Crystal record: Pb5Au2O8 (I4/mmm)

Pb5Au2O8 was built from Ba5Au2O8 (I4/mmm; itself a constructed crystal) by replacing Ba by Pb.

Our DFT code relaxed the cell in r2SCAN, with our DFT code's soft PAW datasets, plane waves to 500 eV, Gaussian smearing of 0.02 eV. That geometry also served for the hybrid HSE06 (VASP). A copy was also relaxed with PBEsol (our DFT code).

Computing times, on virtual CPUs of a shared Intel Xeon server
Method | k-points | One run
r2SCAN (our DFT code) | 4×4×4 | 78 s on 1 CPU
PBEsol (our DFT code) | 4×4×4 | 55 s on 1 CPU
r2SCAN+rVV10 (our DFT code) | 4×4×4 | 44 s on 1 CPU
HSE06 (VASP) | 2×2×2 | not given
HSE12s (VASP) | 2×2×2 | not given
One run is the wall time to compute the 15-atom cell from scratch, at fixed geometry with those k-points, plus any analysis of its bands, orbitals and charges, which differs between methods.

A machine-learned potential finds that this structure, once disturbed, distorts and gains at least 7 meV per atom. Spin-orbit coupling is left out of the properties listed below, though the crystal holds Pb.

The crystal is tetragonal (I4/mmm). Its primitive cell in POSCAR format:
Pb5Au2O8
1.0
-4.2127 4.2127 3.3517
4.2127 -4.2127 3.3517
4.2127 4.2127 -3.3517
O Pb Au
8 5 2
Direct
0.5176 0.259 0.2586
0.4824 0.741 0.7414
0.259 0.0004 0.7414
0.741 0.9996 0.2586
0.0004 0.259 0.7414
0.9996 0.741 0.2586
0.259 0.5176 0.2586
0.741 0.4824 0.7414
0 0 0
0.2808 0.2808 0.5616
0.7192 0.7192 0.4384
0.2808 0.7192 0
0.7192 0.2808 0
0.75 0.25 0.5
0.25 0.75 0.5

At 0 K, r2SCAN finds it unstable, with imaginary vibration at the zone centre (down to 32i cm⁻¹).

Property | Method and value
Band gap (eV) | r2SCAN gives 0.00, HSE06 gives 0.63, PBEsol gives 0.00
Formation energy (eV/atom) | r2SCAN gives −0.805, PBEsol gives −0.748
Volume per atom (Å³) | r2SCAN gives 15.86, PBEsol gives 15.57
Bulk modulus (GPa) | PBEsol gives 97
Shear modulus (GPa) | PBEsol gives 24

It has no band gap in r2SCAN.